Relaxed structures: Pm-3m CsPbCl3(100) on I-4 Cu2ZnSnS4(100)

2 cells of CsPbCl3(100) on 1 of Cu2ZnSnS4(100), with [010] along [010]; the film is strained by −4.1% and −4.3% in the plane and +1.5% along its normal. The learned potential PET-MAD placed the film on the substrate, for up to three pairs of terminations. DFT then relaxed up to 6 Å on each side of the interface, with the rest of the substrate held and the rest of the film rigid, and the same atoms of each slab alone.

The interface (24 Cl, 8 Cs, 18 Cu, 8 Pb, 36 S, 9 Sn and 9 Zn atoms), relaxed in r2SCAN+rVV10:
112
Lattice="5.3958 0 0 0 10.7689 0 0 0 60.48" pbc="T T F"
S 1.429 9.623 6.83
S 3.938 6.584 6.894
Sn 2.661 8.156 8.143
Cu 0.255 10.191 8.536
Zn 5.148 5.97 8.594
Cu 2.686 2.675 9.361
S 1.24 1.166 9.688
S 4.138 4.163 9.74
S 1.423 6.748 9.838
S 4.058 9.38 9.818
Cu 2.729 5.372 11.115
Cu 0.019 8.05 11.098
Zn 2.709 10.719 11.112
Sn 0.029 2.676 11.203
S 4.102 6.687 12.414
S 1.463 4.11 12.549
S 1.262 9.462 12.452
S 3.975 1.28 12.577
Cu 0 0 13.841
Cu 2.698 2.692 13.841
Zn 0 5.385 13.841
Sn 2.698 8.077 13.841
S 1.393 1.3 15.111
S 3.968 4.085 15.146
S 4.125 9.469 15.233
S 1.305 6.684 15.268
Zn 2.698 0 16.539
Sn 0 2.692 16.539
Cu 2.698 5.385 16.539
Cu 0 8.077 16.539
S 4.091 6.684 17.809
S 1.27 9.469 17.844
S 1.428 4.085 17.931
S 4.003 1.3 17.966
Cu 0 0 19.237
Cu 2.698 2.692 19.237
Zn 0 5.385 19.237
Sn 2.698 8.077 19.237
S 1.393 1.3 20.507
S 3.968 4.085 20.542
S 4.125 9.469 20.629
S 1.305 6.684 20.664
Zn 2.698 0 21.934
Sn 0 2.692 21.934
Cu 2.698 5.385 21.934
Cu 0 8.077 21.934
S 4.091 6.684 23.205
S 1.27 9.469 23.24
S 1.428 4.085 23.327
S 4.003 1.3 23.362
Cu 0 0 24.632
Cu 2.698 2.692 24.632
Zn 0 5.385 24.632
Sn 2.698 8.077 24.632
S 1.397 1.29 25.912
S 3.952 4.091 25.93
S 4.135 9.478 26.022
S 1.3 6.681 26.058
Sn 5.351 2.667 27.307
Cu 2.658 5.347 27.338
Cu 0.008 8.085 27.343
Zn 2.715 0.005 27.353
S 4.025 6.724 28.553
S 1.355 9.417 28.627
S 1.409 4.009 28.721
S 4.01 1.304 28.843
Zn 0.315 5.789 29.68
Cu 5.142 10.376 29.771
Cu 2.466 2.465 29.942
Sn 2.786 8.143 30.183
S 1.56 6.481 31.369
S 4.073 9.589 31.523
Cl 1.951 2.121 32.079
Pb 4.761 2.058 33.445
Cl 4.884 4.763 33.552
Pb 5.272 7.72 33.621
Cl 2.578 7.705 34.399
Cl 0.223 10.383 34.516
Cl 4.878 2.429 36.226
Cs 2.444 4.979 36.467
Cl 5.232 7.341 36.523
Cs 2.753 10.105 36.761
Cl 2.556 2.129 39.28
Pb 5.254 2.129 39.28
Cl 5.254 4.821 39.28
Cl 2.556 7.514 39.28
Pb 5.254 7.514 39.28
Cl 5.254 10.206 39.28
Cl 5.254 2.129 42.134
Cs 2.556 4.821 42.134
Cl 5.254 7.514 42.134
Cs 2.556 10.206 42.134
Cl 2.556 2.129 44.987
Pb 5.254 2.129 44.987
Cl 5.254 4.821 44.987
Cl 2.556 7.514 44.987
Pb 5.254 7.514 44.987
Cl 5.254 10.206 44.987
Cl 5.254 2.129 47.841
Cs 2.556 4.821 47.841
Cl 5.254 7.514 47.841
Cs 2.556 10.206 47.841
Cl 2.562 2.106 50.578
Cl 5.211 4.831 50.585
Cl 2.562 7.49 50.578
Cl 5.211 10.216 50.585
Pb 5.255 2.139 50.798
Pb 5.255 7.524 50.798
Cs 2.547 4.822 53.087
Cs 2.547 10.206 53.087
Cl 5.228 2.125 53.621
Cl 5.228 7.51 53.621

The strained slab of Pm-3m CsPbCl3(100) alone (24 Cl, 8 Cs and 8 Pb atoms), relaxed in r2SCAN+rVV10:
40
Lattice="5.3958 0 0 0 10.7689 0 0 0 33.6" pbc="T T F"
Pb 5.232 2.078 6.833
Pb 5.228 7.553 6.834
Cl 5.228 4.814 7.053
Cl 2.535 2.044 7.346
Cl 2.53 7.578 7.347
Cl 5.228 10.201 7.6
Cl 5.235 2.296 9.563
Cs 2.54 4.815 9.618
Cl 5.229 7.339 9.564
Cs 2.528 10.201 9.803
Cl 2.535 2.133 12.453
Pb 5.232 2.133 12.453
Cl 5.232 4.825 12.453
Cl 2.535 7.517 12.453
Pb 5.232 7.517 12.453
Cl 5.232 10.21 12.453
Cl 5.232 2.133 15.307
Cs 2.535 4.825 15.307
Cl 5.232 7.517 15.307
Cs 2.535 10.21 15.307
Cl 2.535 2.133 18.16
Pb 5.232 2.133 18.16
Cl 5.232 4.825 18.16
Cl 2.535 7.517 18.16
Pb 5.232 7.517 18.16
Cl 5.232 10.21 18.16
Cl 5.232 2.133 21.014
Cs 2.535 4.825 21.014
Cl 5.232 7.517 21.014
Cs 2.535 10.21 21.014
Cl 2.54 2.11 23.75
Cl 5.189 4.835 23.757
Cl 2.54 7.494 23.75
Cl 5.189 10.22 23.757
Pb 5.234 2.143 23.97
Pb 5.234 7.527 23.97
Cs 2.526 4.825 26.26
Cs 2.526 10.21 26.26
Cl 5.206 2.129 26.794
Cl 5.206 7.513 26.794

The interface (24 Cl, 8 Cs, 18 Cu, 8 Pb, 36 S, 9 Sn and 9 Zn atoms), relaxed in r2SCAN+rVV10:
112
Lattice="5.3958 0 0 0 10.7689 0 0 0 60.48" pbc="T T F"
S 1.843 4.797 6.942
S 3.369 6.274 7.046
Sn 2.123 8.341 8.156
Zn 5.387 5.524 8.332
Cu 2.264 3.329 8.531
Cu 0.347 10.395 8.921
S 1.499 1.409 9.464
S 4.068 4.079 9.617
S 4.008 9.297 9.629
S 1.252 6.74 9.84
Cu 2.706 5.37 10.935
Zn 2.773 10.751 10.928
Sn 0.036 2.68 11.02
Cu 5.345 8.118 11.082
S 4.066 6.667 12.287
S 1.294 9.521 12.297
S 4.011 1.289 12.413
S 1.458 4.083 12.396
Cu 0 0 13.692
Cu 2.698 2.692 13.692
Zn 0 5.385 13.692
Sn 2.698 8.077 13.692
S 1.393 1.3 14.963
S 3.968 4.085 14.997
S 1.305 6.684 15.12
S 4.125 9.469 15.085
Zn 2.698 0 16.39
Sn 0 2.692 16.39
Cu 2.698 5.385 16.39
Cu 0 8.077 16.39
S 4.091 6.684 17.66
S 1.27 9.469 17.695
S 4.003 1.3 17.818
S 1.428 4.085 17.783
Cu 0 0 19.088
Cu 2.698 2.692 19.088
Zn 0 5.385 19.088
Sn 2.698 8.077 19.088
S 1.393 1.3 20.358
S 3.968 4.085 20.393
S 1.305 6.684 20.515
S 4.125 9.469 20.481
Zn 2.698 0 21.786
Sn 0 2.692 21.786
Cu 2.698 5.385 21.786
Cu 0 8.077 21.786
S 4.091 6.684 23.056
S 1.27 9.469 23.091
S 4.003 1.3 23.213
S 1.428 4.085 23.179
Cu 0 0 24.484
Cu 2.698 2.692 24.484
Zn 0 5.385 24.484
Sn 2.698 8.077 24.484
S 1.369 1.325 25.735
S 3.986 4.058 25.796
S 1.329 6.664 25.898
S 4.107 9.496 25.867
Cu 0.009 8.06 27.122
Sn 0.008 2.674 27.25
Cu 2.719 5.382 27.204
Zn 2.598 10.766 27.191
S 4.109 6.724 28.365
S 1.242 9.422 28.443
S 1.468 4.087 28.587
S 3.95 1.253 28.655
Cu 3.173 3.12 29.654
Cu 5.1 10.399 29.798
Zn 0.072 5.598 29.913
Sn 3.077 8.446 29.949
S 1.614 6.812 31.097
S 4.122 4.276 31.176
Cl 0.434 0.153 31.862
Pb 0.153 2.958 33.203
Pb 0.521 8.185 33.352
Cl 3.116 8.586 33.958
Cl 3.082 2.469 34.065
Cl 0.362 5.536 34.239
Cl 0.424 2.635 36.362
Cs 3.071 5.438 36.369
Cl 0.446 8.437 36.351
Cs 3.139 0.131 36.566
Cl 0.431 0.123 39.13
Pb 0.431 2.815 39.13
Cl 3.129 2.815 39.13
Cl 0.431 5.507 39.13
Pb 0.431 8.2 39.13
Cl 3.129 8.2 39.13
Cs 3.129 0.123 41.983
Cl 0.431 2.815 41.983
Cs 3.129 5.507 41.983
Cl 0.431 8.2 41.983
Cl 0.431 0.123 44.837
Pb 0.431 2.815 44.837
Cl 3.129 2.815 44.837
Cl 0.431 5.507 44.837
Pb 0.431 8.2 44.837
Cl 3.129 8.2 44.837
Cs 3.129 0.123 47.69
Cl 0.431 2.815 47.69
Cs 3.129 5.507 47.69
Cl 0.431 8.2 47.69
Cl 0.388 0.133 50.434
Cl 3.135 2.792 50.427
Cl 0.388 5.517 50.434
Cl 3.135 8.176 50.427
Pb 0.433 2.825 50.647
Pb 0.433 8.21 50.647
Cs 3.12 0.123 52.937
Cs 3.12 5.508 52.937
Cl 0.405 2.811 53.47
Cl 0.405 8.195 53.47

The interface (24 Cl, 8 Cs, 18 Cu, 8 Pb, 36 S, 9 Sn and 9 Zn atoms), relaxed in r2SCAN+rVV10:
112
Lattice="5.3958 0 0 0 10.7689 0 0 0 60.48" pbc="T T F"
S 1.429 9.623 6.693
S 3.938 6.584 6.758
Sn 2.661 8.156 8.006
Cu 0.255 10.191 8.399
Zn 5.148 5.97 8.457
Cu 2.686 2.675 9.225
S 1.24 1.166 9.551
S 4.138 4.163 9.603
S 1.423 6.748 9.701
S 4.058 9.38 9.681
Cu 2.729 5.372 10.978
Cu 0.019 8.05 10.962
Zn 2.709 10.719 10.975
Sn 0.029 2.676 11.066
S 4.102 6.687 12.278
S 1.262 9.462 12.316
S 3.975 1.28 12.44
S 1.463 4.11 12.412
Cu 0 0 13.704
Cu 2.698 2.692 13.704
Zn 0 5.385 13.704
Sn 2.698 8.077 13.704
S 1.393 1.3 14.974
S 3.968 4.085 15.009
S 1.305 6.684 15.131
S 4.125 9.469 15.097
Zn 2.698 0 16.402
Sn 0 2.692 16.402
Cu 2.698 5.385 16.402
Cu 0 8.077 16.402
S 4.091 6.684 17.672
S 1.27 9.469 17.707
S 4.003 1.3 17.829
S 1.428 4.085 17.795
Cu 0 0 19.1
Cu 2.698 2.692 19.1
Zn 0 5.385 19.1
Sn 2.698 8.077 19.1
S 1.393 1.3 20.37
S 3.968 4.085 20.405
S 1.305 6.684 20.527
S 4.125 9.469 20.492
Zn 2.698 0 21.798
Sn 0 2.692 21.798
Cu 2.698 5.385 21.798
Cu 0 8.077 21.798
S 4.091 6.684 23.068
S 1.27 9.469 23.103
S 4.003 1.3 23.225
S 1.428 4.085 23.19
Cu 0 0 24.496
Cu 2.698 2.692 24.496
Zn 0 5.385 24.496
Sn 2.698 8.077 24.496
S 1.429 1.277 25.77
S 3.928 4.114 25.791
S 1.288 6.687 25.926
S 4.137 9.463 25.894
Sn 5.355 2.666 27.125
Cu 2.634 5.344 27.22
Cu 5.378 8.06 27.243
Zn 2.698 10.723 27.243
S 3.973 6.728 28.471
S 1.355 9.361 28.53
S 1.248 4.143 28.617
S 4.158 1.182 28.673
Cu 2.716 2.685 29.058
Zn 0.234 5.946 29.728
Cu 5.162 10.194 29.776
Sn 2.787 8.126 30.175
S 1.395 6.661 31.427
S 3.876 9.753 31.457
Cl 4.2 1.909 33.679
Cl 4.154 6.417 33.765
Cs 1.155 9.452 33.952
Cs 1.447 4.173 34.361
Cl 3.879 9.561 35.986
Pb 4.057 1.49 36.475
Pb 4.05 6.863 36.534
Cl 1.346 1.324 36.847
Cl 1.345 7 36.835
Cl 4.047 4.173 37.011
Cl 4.057 1.478 39.466
Cs 1.359 4.171 39.466
Cl 4.057 6.863 39.466
Cs 1.359 9.555 39.466
Cl 1.359 1.478 42.32
Pb 4.057 1.478 42.32
Cl 4.057 4.171 42.32
Cl 1.359 6.863 42.32
Pb 4.057 6.863 42.32
Cl 4.057 9.555 42.32
Cl 4.057 1.478 45.173
Cs 1.359 4.171 45.173
Cl 4.057 6.863 45.173
Cs 1.359 9.555 45.173
Cl 1.359 1.478 48.027
Pb 4.057 1.478 48.027
Cl 4.057 4.171 48.027
Cl 1.359 6.863 48.027
Pb 4.057 6.863 48.027
Cl 4.057 9.555 48.027
Cs 1.36 4.164 50.793
Cs 1.36 9.548 50.793
Cl 4.055 1.471 50.919
Cl 4.055 6.856 50.919
Cl 1.349 1.466 53.164
Cl 4.055 4.163 53.156
Cl 1.349 6.851 53.164
Cl 4.055 9.548 53.156
Pb 4.044 1.475 53.687
Pb 4.044 6.86 53.687

The strained slab of Pm-3m CsPbCl3(100) alone (24 Cl, 8 Cs and 8 Pb atoms), relaxed in r2SCAN+rVV10:
40
Lattice="5.3958 0 0 0 10.7689 0 0 0 33.6" pbc="T T F"
Cl 3.984 1.122 6.812
Cl 3.993 7.237 6.818
Cs 1.404 4.108 6.92
Cs 1.309 9.547 7.411
Cl 4.09 4.167 8.865
Pb 4.049 1.508 9.607
Pb 4.051 6.83 9.594
Cl 1.359 1.781 9.827
Cl 1.363 6.494 9.756
Cl 3.963 9.555 10.015
Cl 4.056 1.49 12.579
Cs 1.358 4.182 12.579
Cl 4.056 6.874 12.579
Cs 1.358 9.566 12.579
Cl 1.358 1.49 15.433
Pb 4.056 1.49 15.433
Cl 4.056 4.182 15.433
Cl 1.358 6.874 15.433
Pb 4.056 6.874 15.433
Cl 4.056 9.566 15.433
Cl 4.056 1.49 18.286
Cs 1.358 4.182 18.286
Cl 4.056 6.874 18.286
Cs 1.358 9.566 18.286
Cl 1.358 1.49 21.14
Pb 4.056 1.49 21.14
Cl 4.056 4.182 21.14
Cl 1.358 6.874 21.14
Pb 4.056 6.874 21.14
Cl 4.056 9.566 21.14
Cs 1.359 4.175 23.905
Cs 1.359 9.56 23.905
Cl 4.054 1.483 24.032
Cl 4.054 6.867 24.032
Cl 1.347 1.478 26.277
Cl 4.054 4.175 26.268
Cl 1.347 6.862 26.277
Cl 4.054 9.559 26.268
Pb 4.043 1.487 26.799
Pb 4.043 6.871 26.799
